Relaxed structures: P63/mcm Nb5N6(10-10) on Fm-3m PbTe(100)

2 cells of Nb5N6(10-10) on 5 of PbTe(100), with [1-210] along [01-3]; the film is strained by −0.9% and −1.1% in the plane and +0.9% along its normal. The learned potential PET-MAD placed the film on the substrate, for up to three pairs of terminations. DFT then relaxed up to 6 Å on each side of the interface, with the rest of the substrate held and the rest of the film rigid, and the same atoms of each slab alone.

The strained slab of P63/mcm Nb5N6(10-10) alone (72 N and 60 Nb atoms), relaxed in r2SCAN+rVV10:
132
Lattice="4.6017 9.2034 0 -9.2034 4.6017 0 0 0 25.6" pbc="T T F"
Nb -1.236 2.601 6.826
N 0.592 3.384 6.805
N -4.707 4.288 6.805
N -1.707 4.533 6.806
N -7.006 5.437 6.804
Nb -5.178 6.221 6.825
Nb 1.065 7.202 6.826
N 2.893 7.985 6.805
N -2.406 8.89 6.805
N 0.594 9.134 6.806
N -4.705 10.039 6.804
Nb -2.877 10.822 6.825
Nb -3.208 4.41 8.055
Nb -7.808 6.711 8.054
Nb -0.907 9.012 8.055
Nb -5.507 11.313 8.054
N -0.475 1.143 8.23
N -2.859 2.335 8.232
Nb -6.294 3.988 8.177
Nb -0.12 4.833 8.176
N 1.826 5.745 8.231
N -3.554 6.486 8.23
N -0.558 6.937 8.232
N -5.94 7.678 8.228
Nb -3.994 8.589 8.177
Nb 2.181 9.435 8.176
N -1.254 11.088 8.23
N -3.639 12.28 8.228
N 0.661 3.473 9.699
N -4.737 4.18 9.7
N -1.676 4.642 9.699
N -7.075 5.349 9.699
Nb -2.058 6.712 9.666
N 2.962 8.075 9.699
N -2.437 8.782 9.699
Nb -6.657 9.011 9.663
N 0.625 9.243 9.699
N -4.774 9.951 9.699
Nb 0.243 11.314 9.666
Nb -4.356 13.613 9.663
Nb -1.274 2.525 9.771
Nb -5.14 6.297 9.769
Nb 1.027 7.127 9.771
Nb -2.839 10.898 9.769
N -0.495 1.102 11.232
N -2.88 2.295 11.232
Nb -6.259 4.061 11.229
Nb -0.156 4.76 11.23
N 1.806 5.704 11.232
N -3.533 6.527 11.232
N -0.579 6.896 11.232
N -5.92 7.719 11.231
Nb -3.958 8.663 11.229
Nb 2.145 9.362 11.23
N -1.233 11.129 11.232
N -3.619 12.321 11.231
Nb -1.287 2.506 12.7
Nb -5.128 6.317 12.697
Nb -2.055 6.712 12.742
Nb 1.013 7.107 12.7
Nb -6.659 9.012 12.735
Nb -2.827 10.918 12.697
Nb 0.245 11.314 12.742
Nb -4.358 13.614 12.735
N 0.666 3.448 12.775
N -4.719 4.195 12.77
N -1.695 4.626 12.765
N -7.08 5.375 12.769
N 2.967 8.05 12.775
N -2.418 8.796 12.77
N 0.606 9.228 12.765
N -4.779 9.977 12.769
N -0.488 1.149 14.213
N -2.844 2.327 14.218
N 1.813 5.751 14.213
N -3.568 6.494 14.217
N -0.543 6.929 14.218
N -5.925 7.673 14.214
N -1.268 11.095 14.217
N -3.624 12.275 14.214
Nb -6.284 4.009 14.281
Nb -3.206 4.407 14.252
Nb -0.13 4.813 14.282
Nb -7.806 6.708 14.259
Nb -3.984 8.61 14.281
Nb -0.905 9.009 14.252
Nb 2.171 9.415 14.282
Nb -5.505 11.31 14.259
Nb -1.304 2.462 15.728
N 0.644 3.412 15.743
N -4.697 4.236 15.744
N -1.713 4.592 15.745
N -7.054 5.407 15.746
Nb -5.108 6.361 15.725
Nb 0.997 7.064 15.728
N 2.945 8.014 15.743
N -2.396 8.837 15.744
N 0.588 9.194 15.745
N -4.753 10.009 15.746
Nb -2.807 10.962 15.725
N -0.486 1.147 17.321
N -2.846 2.324 17.316
Nb -6.289 3.998 17.252
Nb -3.202 4.405 17.291
Nb -0.122 4.821 17.25
N 1.814 5.749 17.321
N -3.57 6.49 17.326
Nb -7.81 6.709 17.29
N -0.545 6.925 17.316
N -5.927 7.673 17.32
Nb -3.988 8.6 17.252
Nb -0.901 9.007 17.291
Nb 2.179 9.423 17.25
N -1.269 11.092 17.326
Nb -5.509 11.311 17.29
N -3.626 12.275 17.32
Nb -2.056 6.713 18.601
Nb -6.657 9.01 18.606
Nb 0.245 11.315 18.601
Nb -4.357 13.612 18.606
Nb -1.174 2.731 18.7
Nb -5.249 6.09 18.701
Nb 1.127 7.333 18.7
Nb -2.949 10.692 18.701
N 0.739 3.472 18.801
N -4.692 4.12 18.807
N -1.718 4.707 18.803
N -7.153 5.345 18.808
N 3.039 8.074 18.801
N -2.391 8.721 18.807
N 0.582 9.309 18.803
N -4.852 9.947 18.808
